Relaxed structures: P21/c Bi2O3(10-1) on Fm-3m AgCl(100)

1 cell of Bi2O3(10-1) on 4 of AgCl(100), with [010] along [011]; the film is strained by +3.8% and −3.4% in the plane and +0.0% along its normal. The learned potential PET-MAD placed the film on the substrate, for up to three pairs of terminations. DFT then relaxed up to 6 Å on each side of the interface, with the rest of the substrate held and the rest of the film rigid, and the same atoms of each slab alone.

The interface (32 Ag, 28 Bi, 32 Cl and 42 O atoms), relaxed in r2SCAN+rVV10:
134
Lattice="7.7811 0 0 0 7.7811 0 0 0 53.76" pbc="T T F"
Cl 0.009 0.025 6.709
Cl 3.9 0.025 6.709
Cl 0.009 3.916 6.709
Cl 3.9 3.916 6.709
Ag 1.954 1.965 6.919
Ag 5.845 1.965 6.919
Ag 1.954 5.856 6.919
Ag 5.845 5.856 6.919
Ag 0.022 0.02 9.488
Ag 3.913 0.02 9.488
Ag 0.022 3.911 9.488
Ag 3.913 3.911 9.488
Cl 1.968 1.969 9.617
Cl 5.858 1.969 9.617
Cl 1.968 5.86 9.617
Cl 5.858 5.86 9.617
Cl 0 0 12.336
Cl 3.891 0 12.336
Ag 1.945 1.945 12.336
Ag 5.836 1.945 12.336
Cl 0 3.891 12.336
Cl 3.891 3.891 12.336
Ag 1.945 5.836 12.336
Ag 5.836 5.836 12.336
Ag 0 0 15.088
Ag 3.891 0 15.088
Cl 1.945 1.945 15.088
Cl 5.836 1.945 15.088
Ag 0 3.891 15.088
Ag 3.891 3.891 15.088
Cl 1.945 5.836 15.088
Cl 5.836 5.836 15.088
Cl 0 0 17.839
Cl 3.891 0 17.839
Ag 1.945 1.945 17.839
Ag 5.836 1.945 17.839
Cl 0 3.891 17.839
Cl 3.891 3.891 17.839
Ag 1.945 5.836 17.839
Ag 5.836 5.836 17.839
Ag 0 0 20.59
Ag 3.891 0 20.59
Cl 1.945 1.945 20.59
Cl 5.836 1.945 20.59
Ag 0 3.891 20.59
Ag 3.891 3.891 20.59
Cl 1.945 5.836 20.59
Cl 5.836 5.836 20.59
Ag 1.959 1.893 23.268
Cl 7.692 3.981 23.258
Ag 1.954 5.796 23.305
Cl 7.742 7.724 23.316
Cl 3.948 7.759 23.329
Cl 3.997 3.855 23.404
Ag 5.809 5.864 23.415
Ag 5.906 1.903 23.502
Cl 1.519 2.265 25.809
Ag 7.054 3.611 25.884
Ag 4.148 3.712 25.944
Cl 2.247 5.957 25.933
Ag 4.651 6.615 26.017
Cl 5.743 1.33 26.24
Ag 0.327 7.758 26.153
Cl 6.718 5.742 27.123
O 3.823 3.383 28.101
Bi 3.092 1.072 28.335
Bi 2.168 4.417 28.865
O 2.896 6.615 29.08
O 1.473 2.114 29.236
O 4.094 1.187 30.146
Bi 5.245 3.335 30.32
O 5.751 5.537 30.297
O 3.278 4.336 30.671
Bi 7.698 6.266 30.869
Bi 3.93 6.731 30.943
O 7.159 0.761 30.993
Bi 1.147 1.821 31.427
O 0.14 3.99 31.641
O 1.915 7.362 31.909
O 5.126 3.108 32.478
O 7.058 6.481 32.877
Bi 5.946 0.641 33.042
Bi 3.167 3.626 33.528
O 7.634 1.864 33.555
Bi 7.053 4.052 33.598
O 3.765 5.848 33.599
Bi 2.049 7.032 34.077
O 3.094 1.287 34.318
O 1.218 4.672 34.557
O 5.855 0.368 35.25
O 3.977 3.757 35.495
Bi 5.012 5.784 35.727
Bi 0.03 1.003 36.201
O 3.288 6.942 36.196
Bi 3.901 1.406 36.291
O 7.198 3.193 36.294
Bi 1.117 4.426 36.761
O 0.064 6.38 37.004
O 1.967 1.994 37.243
O 5.103 5.493 37.945
O 7.007 1.104 38.188
Bi 5.949 3.055 38.424
O 7.648 4.288 38.889
Bi 3.168 6.05 38.906
O 3.779 0.541 38.993
Bi 7.033 6.482 38.983
Bi 2.049 1.689 39.454
O 3.094 3.725 39.696
O 1.218 7.11 39.934
O 5.855 2.805 40.627
O 3.977 6.195 40.872
Bi 5.012 0.44 41.104
O 3.307 1.626 41.59
Bi 0.033 3.421 41.571
O 7.225 5.619 41.648
Bi 3.908 3.837 41.664
Bi 1.138 6.836 42.147
O 0.054 1.023 42.308
O 1.95 4.35 42.703
O 5.153 0.087 43.287
O 6.968 3.48 43.541
Bi 5.96 5.649 43.761
O 7.713 6.731 44.195
Bi 3.159 0.684 44.307
Bi 7.162 1.23 44.305
O 3.823 3.123 44.506
Bi 1.853 4.097 44.883
O 1.324 1.921 44.997
O 3.02 6.304 45.094
O 5.668 5.324 45.972
O 4.193 0.867 46.155
Bi 4.873 3.018 46.329
Bi 4.027 6.267 46.894
O 3.279 4.161 47.036

The strained slab of P21/c Bi2O3(10-1) alone (28 Bi and 42 O atoms), relaxed in r2SCAN+rVV10:
70
Lattice="7.7811 0 0 0 7.7811 0 0 0 32" pbc="T T F"
O 3.803 3.322 6.596
Bi 3.056 1.202 6.699
Bi 2.203 4.455 7.288
O 2.899 6.594 7.443
O 1.413 2.118 7.623
O 4.061 1.164 8.495
O 5.75 5.548 8.609
Bi 5.225 3.363 8.72
O 3.25 4.352 9.109
Bi 7.686 6.253 9.288
Bi 3.919 6.775 9.297
O 7.135 0.744 9.402
Bi 1.114 1.819 9.827
O 0.108 3.991 10.049
O 1.916 7.371 10.303
O 5.11 3.121 10.889
O 7.02 6.469 11.28
Bi 5.924 0.638 11.454
Bi 3.159 3.635 11.933
O 7.624 1.856 11.951
Bi 7.041 4.042 12.017
O 3.763 5.855 12.01
Bi 2.047 7.034 12.482
O 3.092 1.289 12.724
O 1.216 4.673 12.962
O 5.853 0.369 13.656
O 3.975 3.758 13.9
Bi 5.01 5.785 14.133
Bi 0.028 1.004 14.607
O 3.286 6.943 14.602
Bi 3.899 1.407 14.697
O 7.196 3.195 14.7
Bi 1.115 4.428 15.166
O 0.062 6.381 15.41
O 1.965 1.996 15.649
O 5.101 5.494 16.351
O 7.005 1.105 16.594
Bi 5.947 3.056 16.83
O 7.646 4.289 17.294
Bi 3.166 6.052 17.311
O 3.777 0.543 17.399
Bi 7.031 6.483 17.389
Bi 2.047 1.69 17.86
O 3.092 3.726 18.101
O 1.216 7.111 18.34
O 5.853 2.806 19.033
O 3.975 6.196 19.278
Bi 5.01 0.442 19.51
O 3.305 1.627 19.996
Bi 0.031 3.422 19.977
Bi 3.906 3.838 20.07
O 7.223 5.62 20.054
Bi 1.136 6.837 20.553
O 0.052 1.024 20.714
O 1.948 4.351 21.109
O 5.151 0.089 21.693
O 6.966 3.482 21.946
Bi 5.957 5.65 22.167
O 7.711 6.732 22.6
Bi 3.157 0.685 22.713
Bi 7.16 1.231 22.711
O 3.821 3.124 22.912
Bi 1.851 4.098 23.289
O 1.322 1.922 23.403
O 3.018 6.305 23.499
O 5.665 5.325 24.378
O 4.191 0.869 24.561
Bi 4.871 3.02 24.735
Bi 4.025 6.268 25.299
O 3.277 4.162 25.442
